Relaxed structures: LiLaCdP2

In LiLaCdP2, every P atom was replaced by As or Sb. Each began in the structure of LiLaCdP2, and the atoms and the lattice relaxed within its symmetry.

LiLaCdP2 (Pmmm), relaxed in PBEsol (VASP):
{"group": "Pmmm", "cell": {"a": 3.988, "b": 4.107, "c": 5.85}, "sites": [["Cd", "1a", 0, 0, 0], ["La", "1d", 0.5, 0, 0.5], ["Li", "1f", 0.5, 0.5, 0], ["P", "2r", 0, 0.5, 0.3039]]}

LiLaCdP2 (Pmmm), relaxed in LDA (Quantum ESPRESSO):
{"group": "Pmmm", "cell": {"a": 3.956, "b": 4.07, "c": 5.788}, "sites": [["Cd", "1a", 0, 0, 0], ["La", "1d", 0.5, 0, 0.5], ["Li", "1f", 0.5, 0.5, 0], ["P", "2r", 0, 0.5, 0.3021]]}

LiLaCdP2 (Pmmm), relaxed in r2SCAN (GPAW):
{"group": "Pmmm", "cell": {"a": 4.05, "b": 4.16, "c": 5.949}, "sites": [["Cd", "1a", 0, 0, 0], ["La", "1d", 0.5, 0, 0.5], ["Li", "1f", 0.5, 0.5, 0], ["P", "2r", 0, 0.5, 0.3058]]}

LiLaCdP2 (Pmmm), relaxed in AM05 (SIESTA):
{"group": "Pmmm", "cell": {"a": 4.001, "b": 4.103, "c": 5.88}, "sites": [["Cd", "1a", 0, 0, 0], ["La", "1d", 0.5, 0, 0.5], ["Li", "1f", 0.5, 0.5, 0], ["P", "2r", 0, 0.5, 0.3028]]}

LiLaCdAs2 (Pmmm), unstable to distortion according to a learned potential, relaxed in PBEsol (VASP):
{"group": "Pmmm", "cell": {"a": 4.059, "b": 4.133, "c": 6.301}, "sites": [["As", "2r", 0, 0.5, 0.2904], ["Cd", "1a", 0, 0, 0], ["La", "1d", 0.5, 0, 0.5], ["Li", "1f", 0.5, 0.5, 0]]}

LiLaCdSb2 (Pmmm), unstable to distortion according to a learned potential, relaxed in LDA (Quantum ESPRESSO):
{"group": "Pmmm", "cell": {"a": 4.206, "b": 4.267, "c": 6.799}, "sites": [["Cd", "1a", 0, 0, 0], ["La", "1d", 0.5, 0, 0.5], ["Li", "1f", 0.5, 0.5, 0], ["Sb", "2r", 0, 0.5, 0.2818]]}

LiLaCdSb2 (Pmmm), unstable to distortion according to a learned potential, relaxed in AM05 (SIESTA):
{"group": "Pmmm", "cell": {"a": 4.264, "b": 4.327, "c": 6.928}, "sites": [["Cd", "1a", 0, 0, 0], ["La", "1d", 0.5, 0, 0.5], ["Li", "1f", 0.5, 0.5, 0], ["Sb", "2r", 0, 0.5, 0.2831]]}

LiLaCdAs2 (Pmmm), held on the lattice of LiLaCdP2, relaxed in PBEsol (VASP):
{"group": "Pmmm", "cell": {"a": 3.988, "b": 4.107, "c": 5.85}, "sites": [["As", "2r", 0, 0.5, 0.2876], ["Cd", "1a", 0, 0, 0], ["La", "1d", 0.5, 0, 0.5], ["Li", "1f", 0.5, 0.5, 0]]}
